Relaxed surfaces of Sn3Se4 (R-3m)

Miller indices refer to the conventional cell with roughly a = 4.1 Å, c = 40.0 Å. A slab's termination, or an adsorbate's site, needn't be the most stable one. Unless it was free, the lattice is the bulk crystal's, which may come from another functional.

A (10-17) slab (32 Se and 24 Sn atoms), relaxed in r2SCAN+rVV10:
56
Lattice="8.092 0 0 -2.023 15.4076 0 0 0 26.1598" pbc="T T F"
Sn 6.07 15.278 7.185
Se 2.04 6.023 7.598
Se 6.057 6.024 7.597
Se 0.001 2.389 8.212
Sn -0.016 11.802 8.155
Sn 4.063 11.805 8.155
Se 4.048 2.659 8.334
Se -0.02 14.494 8.849
Se 4.067 14.498 8.849
Sn 4.049 5.381 9.118
Sn 0.002 5.551 9.181
Se 2.025 11.221 9.86
Se 6.07 11.231 9.912
Sn 2.071 1.824 9.971
Sn 6.024 1.825 9.972
Se 4.047 7.842 10.46
Se 0 7.926 10.501
Sn 6.069 13.715 11.035
Sn 2.024 13.66 11.117
Se 2.069 4.407 11.181
Se 6.024 4.409 11.181
Se 0 1.098 11.984
Se 4.048 1.121 12.039
Sn 2.044 7.339 12.21
Sn 6.048 7.339 12.209
Se -0.01 13.053 12.835
Se 4.058 13.054 12.833
Sn 0 3.72 13.073
Sn 4.046 3.717 13.087
Se 2.033 9.792 13.325
Se 6.057 9.791 13.326
Sn 2.002 0.098 13.95
Sn 6.09 0.099 13.951
Se -0.002 6.316 14.121
Se 4.046 6.339 14.176
Se 1.977 3.03 14.979
Se 6.114 3.028 14.979
Sn -0.001 9.185 15.043
Sn 4.046 9.13 15.125
Se 2.023 14.919 15.658
Se 6.068 15.003 15.699
Sn 1.975 5.614 16.188
Sn 6.114 5.612 16.187
Se 4.045 11.614 16.248
Se -0.002 11.624 16.3
Sn 4.044 1.886 16.979
Sn -0.003 2.056 17.042
Se 6.048 8.347 17.311
Se 2.043 8.351 17.311
Se -0.002 4.778 17.826
Se 4.045 5.048 17.948
Sn 2.039 11.043 18.005
Sn 6.052 11.04 18.005
Se 2.006 1.415 18.562
Se 6.081 1.413 18.562
Sn 4.046 7.567 18.974

A (10-11) slab (16 Se and 12 Sn atoms), relaxed in r2SCAN+rVV10:
28
Lattice="4.046 0 0 -2.023 13.1116 0 0 0 27.3716" pbc="T T F"
Se 2.023 1.946 7.193
Sn 0 9.531 7.825
Sn 0 0.356 8.095
Se 0 5.17 8.142
Sn 2.023 3.86 9.124
Se 2.023 8.203 9.089
Se 0 11.425 9.817
Se 0 1.912 10.396
Sn 2.023 9.863 11.207
Se 2.023 5.313 11.465
Sn 2.023 0.363 11.868
Se 0 8.454 12.469
Sn 0 3.994 12.722
Se 2.023 11.952 13.25
Se 2.023 2.096 14.122
Sn 0 10.054 14.65
Se 0 5.594 14.903
Sn 0 0.574 15.504
Se 2.023 8.735 15.907
Sn 2.023 4.185 16.165
Se 0 12.136 16.975
Se 0 2.623 17.555
Sn 2.023 10.188 18.248
Se 2.023 5.845 18.283
Se 0 8.878 19.23
Sn 2.023 0.58 19.277
Sn 0 4.517 19.547
Se 2.023 12.102 20.178

A (0 1 -1 11) slab (20 Se and 15 Sn atoms), relaxed in r2SCAN+rVV10:
35
Lattice="4.046 0 0 2.023 18.3199 0 0 0 26.3931" pbc="T T F"
Se 2.024 5.78 7.265
Sn 4.047 7.626 7.327
Se 2.024 10.32 7.725
Sn 4.047 12.216 8.015
Se 2.025 14.492 8.602
Se 2.025 18.055 9.252
Sn 4.048 16.362 9.372
Se 4.047 3.403 9.794
Sn 2.024 5.265 9.93
Se 4.048 7.704 10.207
Sn 2.025 9.675 10.436
Se 4.048 11.799 10.793
Sn 2.025 13.779 11.433
Se 4.048 15.587 11.888
Se 2.023 1.085 12.266
Sn 4.047 2.919 12.432
Se 2.023 5.116 13.025
Sn 4.046 7.152 13.197
Se 2.023 9.187 13.368
Sn 4.045 11.384 13.961
Se 2.023 13.218 14.127
Se 2.021 17.036 14.505
Sn 2.021 0.524 14.96
Se 4.044 2.504 15.6
Sn 2.021 4.628 15.957
Se 4.044 6.599 16.186
Sn 2.022 9.038 16.463
Se 4.045 10.9 16.599
Sn 2.021 16.26 17.021
Se 4.044 14.568 17.141
Se 4.044 18.131 17.791
Sn 4.045 2.087 18.379
Se 2.022 3.983 18.668
Sn 4.045 6.678 19.066
Se 2.022 8.523 19.128

A (01-15) slab (16 Se and 12 Sn atoms), relaxed in r2SCAN+rVV10 with the first 12 atoms held:
28
Lattice="4.046 0 0 2.023 14.3058 0 0 0 26.1305" pbc="T T F"
Sn 4.046 1.4 10.812
Se 4.046 13.432 11.075
Sn 2.023 11.445 11.466
Se 4.046 9.458 11.857
Sn 2.023 7.184 12.119
Se 4.046 5.382 12.593
Se 4.046 1.772 13.537
Sn 4.046 14.276 14.011
Se 2.023 12.002 14.274
Sn 4.046 10.015 14.665
Se 2.023 8.027 15.055
Sn 4.046 5.754 15.318
Se 4.046 4.433 7.089
Se 4.046 0.864 7.759
Sn 2.023 2.911 7.834
Sn 4.046 13.049 8.329
Se 2.023 11.148 8.666
Sn 4.046 8.615 9.005
Se 2.023 6.811 9.481
Se 2.023 3.225 10.457
Se 2.023 3.929 15.673
Se 2.023 0.343 16.649
Sn 2.023 12.845 17.126
Se 4.046 10.311 17.464
Sn 2.023 8.411 17.801
Sn 2.023 4.243 18.296
Se 4.046 6.29 18.372
Se 4.046 2.72 19.041

A (21-34) slab (32 Se and 24 Sn atoms), relaxed in r2SCAN+rVV10 with the first 24 atoms held:
56
Lattice="10.7048 0 0 -1.5293 13.1783 0 0 0 27.4518" pbc="T T F"
Sn 1.529 4.182 11.709
Sn 9.94 0.532 11.757
Sn 6.117 10.061 11.805
Se 3.823 2.291 12.41
Se 6.117 5.738 12.39
Se 8.411 8.682 12.437
Se 0 12.13 12.416
Sn 8.411 4.359 13.022
Sn 6.117 0.71 13.07
Sn 2.294 10.239 13.118
Se 0 2.468 13.723
Se 2.294 5.916 13.702
Se 4.588 8.86 13.75
Se 6.882 12.307 13.729
Sn 4.588 4.537 14.334
Sn 2.294 0.887 14.382
Sn 9.176 10.416 14.43
Se 6.882 2.646 15.035
Se 9.176 6.093 15.015
Se 3.059 12.485 15.041
Se 0.765 9.037 15.062
Sn 0.765 4.714 15.647
Sn 9.176 1.065 15.695
Sn 5.352 10.594 15.743
Se 0.165 5.979 7.428
Sn 2.016 4.056 7.724
Se 7.059 5.108 8.528
Se 4.804 2.012 8.569
Sn 6.839 0.367 9.146
Sn 9.496 4.77 9.126
Se 0.192 2.584 9.286
Se 8.33 11.582 9.594
Se 3.232 5.377 9.847
Sn 3.128 0.614 10.265
Sn 5.493 4.012 10.341
Se 1.424 8.947 10.823
Sn -0.793 10.131 10.871
Se 3.727 12.203 11.002
Se 7.558 2.164 11.075
Se -0.618 5.872 11.389
Se 7.499 8.903 16.063
Se -0.676 12.612 16.377
Se 3.154 2.572 16.45
Sn 7.675 4.644 16.581
Se 5.458 5.828 16.629
Sn 1.388 10.763 17.11
Sn 5.283 0.983 17.187
Se 3.65 9.399 17.605
Se 9.257 3.193 17.858
Se 6.69 12.192 18.166
Sn 1.572 1.23 18.305
Sn 8.09 10.006 18.325
Se -0.178 9.667 18.923
Se 2.078 12.763 18.883
Sn 4.865 10.719 19.728
Se 6.716 8.797 20.024

A (21-34) slab (48 Se and 36 Sn atoms), relaxed in r2SCAN+rVV10 with the first 24 atoms held:
84
Lattice="10.7048 0 0 -1.5293 13.1783 0 0 0 32.7015" pbc="T T F"
Sn 4.588 4.537 14.334
Sn 2.294 0.887 14.382
Sn 9.176 10.416 14.43
Se 6.882 2.646 15.035
Se 9.176 6.093 15.015
Se 3.059 12.485 15.041
Se 0.765 9.037 15.062
Sn 0.765 4.714 15.647
Sn 9.176 1.065 15.695
Sn 5.352 10.594 15.743
Se 3.059 2.823 16.348
Se 5.352 6.271 16.327
Se 7.646 9.214 16.374
Se -0.765 12.662 16.354
Sn 5.352 1.242 17.007
Sn 7.646 4.892 16.959
Sn 1.529 10.771 17.055
Se 1.529 6.448 17.639
Se 9.94 3 17.66
Se 3.823 9.392 17.687
Se 6.117 12.84 17.666
Sn 1.529 1.42 18.319
Sn 3.823 5.069 18.271
Sn 8.411 10.949 18.367
Se 0.161 6.261 7.588
Sn 2.048 4.344 7.695
Se 4.758 2.088 8.471
Se 7.064 5.153 8.544
Sn 6.786 0.423 9.017
Se 0.287 2.725 9.135
Sn 9.508 4.848 9.139
Se 8.503 11.339 9.415
Se 3.282 5.444 9.943
Sn 3.106 0.615 10.128
Sn 5.517 3.973 10.334
Se 3.7 12.175 10.82
Se 1.466 8.795 10.894
Sn -0.719 10.027 10.917
Se 7.577 2.169 10.975
Sn 10.028 0.329 11.369
Se -0.622 5.799 11.476
Sn 1.589 4.155 11.72
Sn 6.116 10.087 11.654
Se 3.837 2.275 12.242
Se 6.171 5.663 12.409
Se 0.04 12.12 12.4
Se 8.379 8.689 12.481
Sn 6.111 0.684 12.907
Sn 8.455 4.304 13.111
Sn 2.265 10.208 13.085
Se 6.901 12.221 13.35
Se -0.008 2.358 13.603
Se 2.317 5.905 13.735
Se 4.594 8.924 13.676
Se 8.405 6.561 19.026
Se -0.023 9.581 18.966
Se 2.301 13.127 19.098
Se 6.097 3.264 19.351
Sn 0.029 5.278 19.617
Sn 4.543 11.181 19.59
Sn 8.417 1.623 19.795
Se 4.619 6.796 20.221
Se 2.254 3.366 20.301
Se 6.828 9.822 20.293
Se 10.691 0.032 20.46
Sn 6.883 5.398 21.047
Sn 0.704 11.33 20.981
Se 2.916 9.686 21.226
Sn 4.5 1.978 21.333
Se 6.951 0.138 21.727
Sn 3.013 5.458 21.784
Se 0.828 6.69 21.807
Se 9.299 3.31 21.882
Sn 7.481 11.513 22.368
Sn 0.717 1.692 22.573
Se -0.989 10.041 22.758
Se 4.496 4.146 23.286
Sn 3.491 10.637 23.562
Se 2.007 12.761 23.566
Sn 7.742 1.884 23.684
Se 9.77 0.219 24.23
Se 5.935 10.333 24.157
Sn 0.246 11.142 25.006
Se 2.133 9.224 25.114
